Relaxed structures from a DFT study of SiN(CH3)2 adsorbed on Si-terminated NbSi2(10-12)

They can include metastable forms and reference structures, such as a clean host or a free molecule. Learned potentials proposed many of the starting structures, and made any amorphous part.

A slab (C2H6NNb27Si61), relaxed in rev-vdW-DF2 with the first 45 atoms held:
97
Lattice="14.3393 0 0 -4.658 10.7008 0 0 0 25" pbc="T T F"
Si 10.837 1.617 6
Si 6.56 2.243 6.037
Si -0.275 5.184 6
Si 9.787 5.81 6.037
Si 2.952 8.751 6
Si -1.325 9.377 6.037
Si 13.782 0.504 6.487
Si 2.67 4.071 6.487
Si 5.897 7.638 6.487
Nb 8.364 0.541 6.881
Si 4.105 1.081 6.863
Nb 11.592 4.108 6.881
Si 7.332 4.648 6.863
Nb 0.479 7.674 6.881
Si 10.559 8.215 6.863
Nb 0.284 2.986 7.313
Nb 3.511 6.553 7.313
Nb 6.738 10.12 7.313
Nb 1.702 0.082 7.744
Nb 4.929 3.648 7.744
Nb 8.156 7.215 7.744
Si 9.119 3.031 7.763
Si -1.993 6.598 7.763
Si 1.234 10.165 7.763
Si 12.238 1.901 8.138
Si 1.126 5.468 8.138
Si 4.353 9.035 8.138
Si 6.803 2.023 8.588
Si 2.526 2.649 8.626
Si 10.03 5.59 8.588
Si 5.753 6.216 8.626
Si -1.082 9.157 8.588
Si 8.981 9.783 8.626
Si 9.748 0.911 9.076
Si -1.364 4.478 9.076
Si 1.863 8.045 9.076
Nb 4.331 0.947 9.47
Si 0.071 1.487 9.451
Nb 7.558 4.514 9.47
Si 3.298 5.054 9.451
Nb 10.785 8.081 9.47
Si 6.525 8.621 9.451
Nb 10.589 3.393 9.901
Nb -0.523 6.96 9.901
Nb 2.704 10.526 9.901
Nb 11.997 0.491 10.306
Si 5.106 3.432 10.314
Nb 0.9 4.052 10.341
Si 8.309 6.992 10.318
Nb 4.119 7.624 10.309
Si -2.809 10.562 10.327
Si 8.224 2.302 10.71
Si 11.448 5.875 10.712
Si 0.351 9.426 10.7
Si 2.782 2.44 11.162
Si 12.833 3.084 11.185
Si 1.711 6.636 11.188
Si 9.19 9.568 11.229
Si 4.952 10.197 11.176
Si 5.954 5.996 11.255
Si 5.719 1.293 11.705
Si 8.937 4.9 11.705
Si -2.186 8.473 11.715
Nb 3.531 4.963 12.04
Nb 6.76 8.512 12.041
Nb 0.321 1.388 12.055
Si 10.466 1.9 12.202
Si -0.687 5.485 12.231
Si 2.582 9.037 12.212
Nb 3.334 0.233 12.422
Nb 6.599 3.764 12.408
Nb 9.799 7.343 12.4
Si 12.309 0.192 12.944
Nb 7.961 0.884 12.867
Nb 11.187 4.454 12.862
Si 4.375 7.373 12.946
Nb 0.073 8.036 12.868
Si 1.167 3.927 12.956
Si 4.278 2.694 13.167
Si 7.417 6.194 13.212
Si -3.748 9.735 13.241
Si 12.732 2.548 13.571
Si 8.921 3.284 13.589
Si 1.765 6.28 13.613
Si -2.203 6.871 13.615
Si 4.92 9.737 13.575
Si 1.04 10.411 13.606
Si 2.109 1.943 14.02
N 1.86 1.912 15.72
H 0.301 3.335 15.739
H 3.382 0.473 15.979
C 0.871 2.703 16.434
C 2.65 1.036 16.575
H 0.161 2.048 16.972
H 1.997 0.31 17.094
H 1.359 3.361 17.176
H 3.194 1.62 17.338

A slab (C2H6NNb27Si61), relaxed in rev-vdW-DF2 with the first 45 atoms held:
97
Lattice="14.3393 0 0 -4.658 10.7008 0 0 0 25" pbc="T T F"
Si 10.837 1.617 6
Si 6.56 2.243 6.037
Si -0.275 5.184 6
Si 9.787 5.81 6.037
Si 2.952 8.751 6
Si -1.325 9.377 6.037
Si 13.782 0.504 6.487
Si 2.67 4.071 6.487
Si 5.897 7.638 6.487
Nb 8.364 0.541 6.881
Si 4.105 1.081 6.863
Nb 11.592 4.108 6.881
Si 7.332 4.648 6.863
Nb 0.479 7.674 6.881
Si 10.559 8.215 6.863
Nb 0.284 2.986 7.313
Nb 3.511 6.553 7.313
Nb 6.738 10.12 7.313
Nb 1.702 0.082 7.744
Nb 4.929 3.648 7.744
Nb 8.156 7.215 7.744
Si 9.119 3.031 7.763
Si -1.993 6.598 7.763
Si 1.234 10.165 7.763
Si 12.238 1.901 8.138
Si 1.126 5.468 8.138
Si 4.353 9.035 8.138
Si 6.803 2.023 8.588
Si 2.526 2.649 8.626
Si 10.03 5.59 8.588
Si 5.753 6.216 8.626
Si -1.082 9.157 8.588
Si 8.981 9.783 8.626
Si 9.748 0.911 9.076
Si -1.364 4.478 9.076
Si 1.863 8.045 9.076
Nb 4.331 0.947 9.47
Si 0.071 1.487 9.451
Nb 7.558 4.514 9.47
Si 3.298 5.054 9.451
Nb 10.785 8.081 9.47
Si 6.525 8.621 9.451
Nb 10.589 3.393 9.901
Nb -0.523 6.96 9.901
Nb 2.704 10.526 9.901
Nb 12.004 0.488 10.303
Si 5.081 3.426 10.326
Nb 0.895 4.061 10.31
Si 8.301 6.997 10.319
Nb 4.116 7.633 10.308
Si -2.793 10.555 10.32
Si 8.217 2.295 10.711
Si 11.445 5.872 10.719
Si 0.33 9.44 10.713
Si 12.852 3.034 11.145
Si 5.945 5.997 11.232
Si 1.722 6.634 11.176
Si 4.947 10.197 11.182
Si 2.728 2.43 11.253
Si 9.175 9.573 11.251
Si 8.945 4.889 11.631
Si 5.71 1.334 11.713
Si -2.186 8.446 11.721
Nb 0.318 1.374 12.044
Nb 3.535 4.952 12.039
Nb 6.761 8.511 12.03
Si 10.488 1.886 12.225
Si -0.656 5.459 12.194
Si 2.567 9.035 12.214
Nb 3.359 0.201 12.407
Nb 6.587 3.794 12.42
Nb 9.792 7.33 12.429
Si 12.286 0.206 12.949
Nb 7.965 0.878 12.873
Si 1.154 3.814 12.943
Nb 11.199 4.443 12.861
Si 4.362 7.362 12.947
Nb 0.076 8.02 12.868
Si 4.191 2.64 13.21
Si 7.466 6.248 13.226
Si -3.682 9.768 13.207
Si 12.87 2.634 13.549
Si 8.887 3.277 13.547
Si 1.711 6.187 13.577
Si -2.166 6.843 13.648
Si 4.915 9.723 13.581
Si 1.036 10.433 13.611
Si 9.55 5.636 14.489
H 8.28 7.561 16.069
N 9.495 5.842 16.187
H 10.69 4.148 16.56
C 8.764 6.927 16.825
C 10.175 4.947 17.111
H 9.448 7.56 17.419
H 7.987 6.529 17.502
H 10.928 5.497 17.704
H 9.454 4.487 17.81

A slab (C2H6NNb27Si61), relaxed in rev-vdW-DF2 with the first 45 atoms held:
97
Lattice="14.3393 0 0 -4.658 10.7008 0 0 0 25" pbc="T T F"
Si 10.837 1.617 6
Si 6.56 2.243 6.037
Si -0.275 5.184 6
Si 9.787 5.81 6.037
Si 2.952 8.751 6
Si -1.325 9.377 6.037
Si 13.782 0.504 6.487
Si 2.67 4.071 6.487
Si 5.897 7.638 6.487
Nb 8.364 0.541 6.881
Si 4.105 1.081 6.863
Nb 11.592 4.108 6.881
Si 7.332 4.648 6.863
Nb 0.479 7.674 6.881
Si 10.559 8.215 6.863
Nb 0.284 2.986 7.313
Nb 3.511 6.553 7.313
Nb 6.738 10.12 7.313
Nb 1.702 0.082 7.744
Nb 4.929 3.648 7.744
Nb 8.156 7.215 7.744
Si 9.119 3.031 7.763
Si -1.993 6.598 7.763
Si 1.234 10.165 7.763
Si 12.238 1.901 8.138
Si 1.126 5.468 8.138
Si 4.353 9.035 8.138
Si 6.803 2.023 8.588
Si 2.526 2.649 8.626
Si 10.03 5.59 8.588
Si 5.753 6.216 8.626
Si -1.082 9.157 8.588
Si 8.981 9.783 8.626
Si 9.748 0.911 9.076
Si -1.364 4.478 9.076
Si 1.863 8.045 9.076
Nb 4.331 0.947 9.47
Si 0.071 1.487 9.451
Nb 7.558 4.514 9.47
Si 3.298 5.054 9.451
Nb 10.785 8.081 9.47
Si 6.525 8.621 9.451
Nb 10.589 3.393 9.901
Nb -0.523 6.96 9.901
Nb 2.704 10.526 9.901
Nb 12.013 0.485 10.342
Si 5.081 3.425 10.318
Nb 0.892 4.058 10.309
Si 8.304 6.995 10.326
Nb 4.112 7.624 10.306
Si -2.78 10.566 10.314
Si 8.222 2.308 10.712
Si 11.464 5.859 10.701
Si 0.338 9.436 10.71
Si 12.824 3.069 11.188
Si 5.962 6.001 11.229
Si 1.725 6.63 11.176
Si 9.236 9.574 11.163
Si 4.948 10.217 11.184
Si 2.727 2.429 11.255
Si 5.71 1.333 11.705
Si 8.927 4.906 11.715
Si -2.166 8.427 11.706
Nb 0.304 1.396 12.039
Nb 3.533 4.945 12.041
Nb 6.775 8.522 12.054
Si 10.426 1.918 12.23
Si -0.646 5.47 12.211
Si 2.581 9.034 12.202
Nb 3.372 0.197 12.408
Nb 6.571 3.776 12.399
Nb 9.788 7.367 12.422
Nb 7.96 0.887 12.862
Si 1.148 3.806 12.946
Nb 11.185 4.468 12.867
Si 4.423 7.326 12.944
Nb 0.075 8.018 12.867
Si 12.281 0.358 12.959
Si 4.191 2.628 13.212
Si 7.364 6.167 13.24
Si -3.608 9.828 13.169
Si 12.876 2.71 13.613
Si 8.909 3.304 13.615
Si 1.692 6.17 13.575
Si -2.187 6.844 13.606
Si 4.848 9.682 13.57
Si 1.036 10.418 13.589
Si 8.563 9.076 14.022
N 8.302 9.026 15.719
H 6.774 10.482 15.748
H 9.788 7.548 15.966
C 7.318 9.82 16.436
C 9.056 8.11 16.564
H 6.583 9.168 16.944
H 8.379 7.383 17.049
H 7.806 10.448 17.203
H 9.599 8.661 17.353

A slab (C2H6NNb27Si61), relaxed in rev-vdW-DF2 with the first 45 atoms held:
97
Lattice="14.3393 0 0 -4.658 10.7008 0 0 0 25" pbc="T T F"
Si 10.837 1.617 6
Si 6.56 2.243 6.037
Si -0.275 5.184 6
Si 9.787 5.81 6.037
Si 2.952 8.751 6
Si -1.325 9.377 6.037
Si 13.782 0.504 6.487
Si 2.67 4.071 6.487
Si 5.897 7.638 6.487
Nb 8.364 0.541 6.881
Si 4.105 1.081 6.863
Nb 11.592 4.108 6.881
Si 7.332 4.648 6.863
Nb 0.479 7.674 6.881
Si 10.559 8.215 6.863
Nb 0.284 2.986 7.313
Nb 3.511 6.553 7.313
Nb 6.738 10.12 7.313
Nb 1.702 0.082 7.744
Nb 4.929 3.648 7.744
Nb 8.156 7.215 7.744
Si 9.119 3.031 7.763
Si -1.993 6.598 7.763
Si 1.234 10.165 7.763
Si 12.238 1.901 8.138
Si 1.126 5.468 8.138
Si 4.353 9.035 8.138
Si 6.803 2.023 8.588
Si 2.526 2.649 8.626
Si 10.03 5.59 8.588
Si 5.753 6.216 8.626
Si -1.082 9.157 8.588
Si 8.981 9.783 8.626
Si 9.748 0.911 9.076
Si -1.364 4.478 9.076
Si 1.863 8.045 9.076
Nb 4.331 0.947 9.47
Si 0.071 1.487 9.451
Nb 7.558 4.514 9.47
Si 3.298 5.054 9.451
Nb 10.785 8.081 9.47
Si 6.525 8.621 9.451
Nb 10.589 3.393 9.901
Nb -0.523 6.96 9.901
Nb 2.704 10.526 9.901
Nb 11.997 0.491 10.306
Si 5.106 3.432 10.314
Nb 0.901 4.052 10.341
Si 8.309 6.992 10.318
Nb 4.119 7.624 10.309
Si -2.809 10.562 10.327
Si 8.224 2.302 10.71
Si 11.448 5.875 10.712
Si 0.352 9.426 10.7
Si 2.782 2.44 11.163
Si 12.833 3.084 11.184
Si 1.711 6.635 11.188
Si 9.19 9.568 11.229
Si 4.952 10.197 11.176
Si 5.954 5.996 11.255
Si 5.719 1.293 11.706
Si 8.937 4.9 11.705
Si -2.185 8.473 11.715
Nb 3.531 4.963 12.039
Nb 6.761 8.512 12.041
Nb 0.321 1.388 12.055
Si 10.466 1.9 12.201
Si -0.687 5.484 12.231
Si 2.582 9.036 12.211
Nb 3.335 0.232 12.421
Nb 6.599 3.764 12.408
Nb 9.799 7.343 12.4
Si 12.309 0.192 12.944
Nb 7.961 0.884 12.867
Nb 11.187 4.454 12.862
Si 4.375 7.373 12.946
Nb 0.073 8.035 12.867
Si 1.168 3.926 12.959
Si 4.276 2.694 13.168
Si 7.417 6.195 13.212
Si -3.747 9.735 13.241
Si 12.732 2.548 13.57
Si 8.921 3.284 13.589
Si 1.765 6.279 13.613
Si -2.203 6.87 13.615
Si 4.919 9.737 13.575
Si 1.04 10.411 13.606
Si 2.109 1.94 14.021
N 1.86 1.895 15.72
H 0.292 3.309 15.75
H 3.399 0.472 15.971
C 0.851 2.658 16.437
C 2.646 1.008 16.567
H 0.133 1.983 16.939
H 1.995 0.257 17.053
H 1.319 3.294 17.209
H 3.166 1.579 17.357

A slab (C2H6NNb27Si61), relaxed in rev-vdW-DF2 with the first 45 atoms held:
97
Lattice="14.3393 0 0 -4.658 10.7008 0 0 0 25" pbc="T T F"
Si 10.837 1.617 6
Si 6.56 2.243 6.037
Si -0.275 5.184 6
Si 9.787 5.81 6.037
Si 2.952 8.751 6
Si -1.325 9.377 6.037
Si 13.782 0.504 6.487
Si 2.67 4.071 6.487
Si 5.897 7.638 6.487
Nb 8.364 0.541 6.881
Si 4.105 1.081 6.863
Nb 11.592 4.108 6.881
Si 7.332 4.648 6.863
Nb 0.479 7.674 6.881
Si 10.559 8.215 6.863
Nb 0.284 2.986 7.313
Nb 3.511 6.553 7.313
Nb 6.738 10.12 7.313
Nb 1.702 0.082 7.744
Nb 4.929 3.648 7.744
Nb 8.156 7.215 7.744
Si 9.119 3.031 7.763
Si -1.993 6.598 7.763
Si 1.234 10.165 7.763
Si 12.238 1.901 8.138
Si 1.126 5.468 8.138
Si 4.353 9.035 8.138
Si 6.803 2.023 8.588
Si 2.526 2.649 8.626
Si 10.03 5.59 8.588
Si 5.753 6.216 8.626
Si -1.082 9.157 8.588
Si 8.981 9.783 8.626
Si 9.748 0.911 9.076
Si -1.364 4.478 9.076
Si 1.863 8.045 9.076
Nb 4.331 0.947 9.47
Si 0.071 1.487 9.451
Nb 7.558 4.514 9.47
Si 3.298 5.054 9.451
Nb 10.785 8.081 9.47
Si 6.525 8.621 9.451
Nb 10.589 3.393 9.901
Nb -0.523 6.96 9.901
Nb 2.704 10.526 9.901
Nb 12.007 0.494 10.31
Si 5.074 3.431 10.319
Nb 0.889 4.066 10.308
Si 8.319 6.988 10.32
Nb 4.118 7.622 10.303
Si -2.804 10.56 10.326
Si 8.218 2.305 10.719
Si 11.442 5.873 10.713
Si 0.332 9.429 10.711
Si 4.967 10.168 11.145
Si 2.718 2.43 11.233
Si 12.834 3.067 11.176
Si 1.72 6.63 11.182
Si 5.948 6.006 11.25
Si 9.182 9.564 11.253
Si 5.718 1.323 11.632
Si 8.926 4.879 11.721
Si -2.175 8.468 11.713
Nb 0.308 1.385 12.039
Nb 3.534 4.944 12.03
Nb 6.772 8.508 12.044
Si 10.456 1.893 12.194
Si -0.66 5.468 12.214
Si 2.603 9.02 12.225
Nb 3.36 0.227 12.42
Nb 6.565 3.763 12.428
Nb 9.814 7.335 12.407
Si 12.266 0.247 12.943
Nb 7.973 0.875 12.86
Si 1.134 3.796 12.947
Nb 11.188 4.453 12.868
Si 4.401 7.34 12.949
Nb 0.08 8.012 12.873
Si 4.241 2.681 13.227
Si 7.43 6.202 13.207
Si -3.694 9.774 13.21
Si 4.986 9.767 13.549
Si 1.002 10.412 13.548
Si 12.823 2.62 13.577
Si 8.946 3.275 13.648
Si 1.688 6.156 13.581
Si -2.191 6.866 13.611
Si 6.33 2.075 14.489
H 5.069 4.008 16.066
N 6.284 2.289 16.186
H 7.48 0.597 16.562
C 5.565 3.384 16.822
C 6.977 1.405 17.111
H 6.26 4.025 17.394
H 4.8 2.996 17.517
H 7.742 1.961 17.683
H 6.267 0.957 17.829
